Relaxed structures from a DFT study of the etch step (*Si)SiF3 + H(g) → *Si• + SiHF3(g) (H• breaking the last Si-Si back bond; once the site has reacted with 2 F2) on Si(111), with one F on each top Si atom

They can include metastable forms and reference structures, such as a clean host or a free molecule. Learned potentials proposed many of the starting structures, and made any amorphous part.

A slab (F13H10Si54, net moment 1 μB), relaxed in r2SCAN+rVV10 with the first 27 atoms held:
77
Lattice="11.531 0 0 -5.7655 9.9861 0 0 0 25" pbc="T T F"
H 1.922 1.11 6
H 5.765 1.11 6
H 9.609 1.11 6
H 0 4.438 6
H 3.844 4.438 6
H 7.687 4.438 6
H -1.922 7.767 6
H 1.922 7.767 6
H 5.766 7.767 6
Si 1.922 1.11 7.495
Si 5.765 1.11 7.495
Si 9.609 1.11 7.495
Si 0 4.438 7.495
Si 3.844 4.438 7.495
Si 7.687 4.438 7.495
Si -1.922 7.767 7.495
Si 1.922 7.767 7.495
Si 5.766 7.767 7.495
Si 0 0 8.28
Si 3.844 0 8.28
Si 7.687 0 8.28
Si -1.922 3.329 8.28
Si 1.922 3.329 8.28
Si 5.766 3.329 8.28
Si -3.844 6.657 8.28
Si 0 6.657 8.28
Si 3.844 6.657 8.28
Si 0.013 0.013 10.627
Si 9.613 3.312 10.621
Si -0.065 6.69 10.576
Si 3.839 6.658 10.634
Si 7.666 6.664 10.611
Si 1.94 9.974 10.629
Si 3.87 0.061 10.66
Si 1.95 3.337 10.653
Si 5.767 3.325 10.658
Si 1.839 5.603 11.303
Si 0.015 2.232 11.42
Si 7.695 2.204 11.417
Si -1.953 5.538 11.358
Si 5.767 5.546 11.447
Si -3.814 8.889 11.366
Si 0.011 8.871 11.404
Si 3.87 8.871 11.417
Si 3.874 2.261 11.598
F 2.634 4.1 13.649
Si 1.683 5.432 13.618
Si -2.063 5.49 13.684
Si 0.134 8.611 13.737
Si -3.73 8.891 13.693
Si 7.69 2.104 13.768
Si 0.01 2.184 13.775
Si 5.892 5.651 13.817
Si 3.921 8.798 13.772
Si 3.98 2.021 14.056
Si 9.637 1.035 14.529
Si -0.2 4.407 14.521
F 4.459 5.282 14.485
Si 2.093 7.533 14.535
Si -1.886 7.68 14.486
Si 5.932 7.851 14.529
Si 5.905 0.796 14.562
Si 1.916 1.04 14.558
Si 7.651 4.315 14.56
F 1.675 0.884 16.135
F 9.628 1.053 16.129
Si 4.031 3.241 16.082
F 7.948 4.365 16.13
F -0.21 4.476 16.118
F 2.063 7.564 16.132
F -1.909 7.692 16.086
F 5.919 7.884 16.13
F 6.091 0.754 16.156
F 2.825 4.244 16.291
F 5.381 3.959 16.482
F 3.843 2.113 17.163
H 3.973 4.919 18.906
